Relaxed surfaces of Hf3GaN (Cmcm)

Miller indices refer to the conventional cell with roughly a = 3.3 Å, b = 11.3 Å, c = 8.8 Å. A slab's termination, or an adsorbate's site, needn't be the most stable one. Unless it was free, the lattice is the bulk crystal's, which may come from another functional.

A (130) slab (10 Ga, 30 Hf and 10 N atoms), relaxed in r2SCAN+rVV10:
50
Lattice="7.5011 0 0 0 8.6822 0 0 0 26.1284" pbc="T T F"
Ga 2.06 6.512 7.401
Hf 7.369 4.775 7.908
Hf 4.764 6.512 7.859
Hf 7.369 8.248 7.908
N 5.262 0.001 8.099
N 5.262 4.34 8.099
Ga 0.916 2.171 8.156
Hf 3.134 0.459 8.42
Hf 3.134 3.882 8.42
Hf 5.699 2.171 8.638
Ga 7.427 6.512 10.042
Hf 2.69 6.512 10.169
Hf 5.27 4.771 10.359
Hf 5.27 8.253 10.359
N 3.062 0.019 10.578
N 3.062 4.322 10.578
Hf 0.88 0.479 10.744
Hf 0.88 3.862 10.744
Hf 3.547 2.171 10.934
Ga 6.248 2.171 11.271
Ga 5.19 6.512 12.502
Hf 0.454 6.512 12.72
Hf 3.016 4.747 12.751
Hf 3.016 8.277 12.751
N 0.853 0 13.064
N 0.853 4.341 13.064
Hf 6.19 0.405 13.377
Hf 1.251 2.171 13.408
Hf 6.19 3.936 13.377
Ga 4.016 2.171 13.626
Ga 2.958 6.512 14.857
Hf 5.659 6.512 15.195
Hf 0.825 4.82 15.385
Hf 0.825 8.203 15.385
N 6.145 4.36 15.551
N 6.145 8.663 15.551
Hf 3.936 0.429 15.769
Hf 3.936 3.912 15.769
Hf 6.517 2.171 15.959
Ga 1.779 2.171 16.086
Hf 3.507 6.512 17.49
Hf 6.072 4.8 17.709
Hf 6.072 8.223 17.709
N 3.944 4.342 18.03
Ga 0.789 6.512 17.973
N 3.944 8.681 18.03
Hf 1.838 0.434 18.221
Hf 1.838 3.907 18.221
Hf 4.442 2.171 18.269
Ga 7.146 2.171 18.727

A (010) slab (6 Ga, 18 Hf and 6 N atoms), relaxed in r2SCAN+rVV10:
30
Lattice="3.329 0 0 0 8.6822 0 0 0 31.8676" pbc="T T F"
Ga 0 6.512 7.495
Hf 1.665 4.794 8.915
Hf 1.665 8.23 8.915
Hf 0 2.171 9.848
N 0 0.005 10.323
N 0 4.336 10.323
Hf 0 6.512 10.896
Hf 1.665 0.404 11.795
Hf 1.665 3.937 11.795
Ga 1.665 6.512 13.11
Ga 0 2.171 13.165
Hf 0 4.749 14.49
Hf 0 8.274 14.49
Hf 1.665 2.171 15.382
N 1.665 0 15.934
N 1.665 4.341 15.934
Hf 1.665 6.512 16.486
Hf 0 0.408 17.377
Hf 0 3.933 17.377
Ga 0 6.512 18.702
Ga 1.665 2.171 18.758
Hf 1.665 4.746 20.073
Hf 1.665 8.278 20.073
Hf 0 2.171 20.971
N 0 4.346 21.545
N 0 8.677 21.545
Hf 0 6.512 22.02
Hf 1.665 0.453 22.953
Hf 1.665 3.888 22.953
Ga 0 2.171 24.373

A (011) slab (6 Ga, 18 Hf and 6 N atoms), relaxed in r2SCAN+rVV10:
30
Lattice="3.329 0 0 0 14.1669 0 0 0 24.6128" pbc="T T F"
Hf 0 13.221 7.611
Hf 1.665 10.683 7.713
Hf 0 2.994 8.504
Ga 1.665 0.824 8.837
N 1.665 4.392 8.794
Ga 1.665 8.049 8.83
N 0 11.495 8.912
Hf 0 5.802 9.363
Hf 1.665 12.399 10.123
Hf 0 9.773 10.3
Hf 1.665 3.547 10.971
Hf 0 0.863 11.075
Hf 1.665 7.459 11.692
Ga 0 5.296 12.239
N 1.665 1.763 12.306
N 0 8.846 12.306
Ga 0 12.396 12.373
Hf 1.665 10.234 12.921
Hf 0 2.662 13.538
Hf 1.665 14.145 13.642
Hf 0 7.919 14.313
Hf 1.665 5.293 14.49
Hf 0 11.89 15.25
N 0 6.197 15.701
Ga 1.665 2.701 15.776
Ga 1.665 9.643 15.783
N 1.665 13.3 15.819
Hf 0 0.532 16.109
Hf 1.665 7.009 16.899
Hf 0 4.471 17.002

A (001) slab (4 Ga, 12 Hf and 4 N atoms), relaxed in r2SCAN+rVV10 with the first 10 atoms held:
20
Lattice="3.329 0 0 1.6645 5.5974 0 0 0 30.6057" pbc="T T F"
Hf 1.665 1.445 11.841
N 0 0 12.253
Hf 3.329 4.153 12.665
Hf 3.329 0.553 14.424
Ga 1.665 2.761 14.424
Hf 3.329 4.153 16.182
N 0 0 16.594
Hf 1.665 1.445 17.006
Ga 3.329 2.836 18.765
Hf 1.665 5.044 18.765
Hf 3.329 4.087 7.582
N 1.665 5.522 7.808
Hf 1.665 1.379 8.27
Ga 3.329 2.79 10.057
Hf 1.665 5.024 10.092
Hf 1.665 1.436 20.522
N 3.329 0.004 20.914
Hf 3.329 4.124 21.372
Hf 3.329 0.546 23.005
Ga 1.665 2.802 23.229
